Relaxed point defects in TlNdS2 (R-3m)

Each is one defect in a periodic cell, named by the atoms that it adds and removes. Nearby atoms may have rearranged, and its site needn't be the most stable one. Unless it was free, the lattice is the bulk crystal's, which may come from another functional.

One interstitial H atom (HNd12S24Tl12, charge +1), loosely relaxed in r2SCAN+rVV10:
49
Lattice="-8.29 2.3931 -7.4296 -2.0725 -8.3759 -7.4296 -10.3625 1.1966 7.4296" pbc="T T T"
Nd -10.329 -3.464 -11.238
S -10.415 -5.95 -9.671
S -6.258 -6.007 -9.646
S -12.408 -2.394 -9.622
S -8.284 -2.39 -9.617
H -9.565 -6.469 -8.745
Tl -16.555 -4.779 -7.466
Tl -10.363 -1.22 -7.466
Tl -12.472 -4.763 -7.327
Tl -8.178 -4.663 -7.21
S -8.291 -7.182 -5.251
S -18.652 -3.571 -5.285
S -14.504 -3.597 -5.259
S -12.48 -0.036 -5.281
S -8.301 -0.022 -5.28
S -4.092 -7.207 -5.195
S -10.347 -3.599 -5.244
S -6.212 -3.599 -5.237
Nd -6.155 1.163 -3.874
Nd -10.447 1.103 -3.813
Nd -14.501 -5.984 -3.708
Nd -10.345 -5.982 -3.695
Nd -6.19 -6.006 -3.696
Nd -16.583 -2.409 -3.711
Nd -12.441 -2.418 -3.708
Nd -8.282 -2.384 -3.688
Nd -4.147 -2.382 -3.699
Nd -14.511 1.191 -3.698
S -12.434 -4.793 -2.168
S -8.267 -4.79 -2.172
S -14.505 -1.215 -2.173
S -10.365 -1.198 -2.187
S -2.077 -1.192 -2.169
S -6.212 -1.135 -2.198
S -16.566 2.39 -2.16
S -12.41 2.362 -2.196
Tl -12.411 0.013 -0.051
Tl -4.163 0.023 -0.051
Tl -14.508 -3.603 -0.031
Tl -10.358 -3.605 -0.038
Tl -6.212 -3.595 -0.029
Tl -16.567 -0.004 -0.041
Tl -0.014 -0.006 -0.005
Tl -8.343 -0.161 0.218
S -14.473 1.177 2.136
S -8.295 -2.394 2.184
S -12.428 -2.339 2.152
S -10.346 1.2 2.184
Nd -10.356 -1.175 3.744

One interstitial H atom (HNd12S24Tl12, atomic moments summing to 0.5 μB), relaxed in r2SCAN+rVV10:
49
Lattice="-8.29 2.3931 -7.4296 -2.0725 -8.3759 -7.4296 -10.3625 1.1966 7.4296" pbc="T T T"
Nd -10.364 -3.576 -11.207
S -6.187 -5.955 -9.61
S -10.481 -5.903 -9.574
S -12.427 -2.382 -9.616
S -8.302 -2.389 -9.616
H -9.264 -6.731 -9.064
Tl -10.357 -1.211 -7.47
Tl -16.581 -4.788 -7.409
Tl -12.49 -4.746 -7.356
Tl -8.289 2.385 -7.418
Tl -8.234 -4.77 -7.317
S -4.152 -7.174 -5.298
S -18.642 -3.594 -5.262
S -6.231 -3.602 -5.265
S -12.458 -0.008 -5.263
S -8.296 -7.174 -5.235
S -14.513 -3.594 -5.242
S -10.369 -3.6 -5.246
S -8.278 0.001 -5.243
Nd -10.389 1.197 -3.779
Nd -14.507 -5.986 -3.707
Nd -10.363 -5.983 -3.69
Nd -6.198 -5.99 -3.701
Nd -16.58 -2.386 -3.713
Nd -12.439 -2.39 -3.706
Nd -8.29 -2.388 -3.707
Nd -4.151 -2.387 -3.731
Nd -14.51 1.195 -3.702
Nd -6.204 1.192 -3.677
S -12.436 -4.784 -2.164
S -8.28 -4.79 -2.173
S -6.215 -1.252 -2.173
S -14.507 -1.191 -2.169
S -10.369 -1.178 -2.187
S -2.085 -1.201 -2.168
S -16.576 2.391 -2.161
S -12.434 2.383 -2.187
Tl -4.198 0.029 -0.06
Tl -14.493 -3.577 -0.023
Tl -10.35 -3.586 -0.01
Tl -6.198 -3.606 -0.046
Tl -16.582 0.01 -0.002
Tl -12.418 0.02 -0.017
Tl -8.26 -0.077 0.115
S -12.424 -2.374 2.171
S -8.3 -2.38 2.174
S -14.524 1.213 2.183
S -10.353 1.205 2.179
Nd -10.36 -1.185 3.73
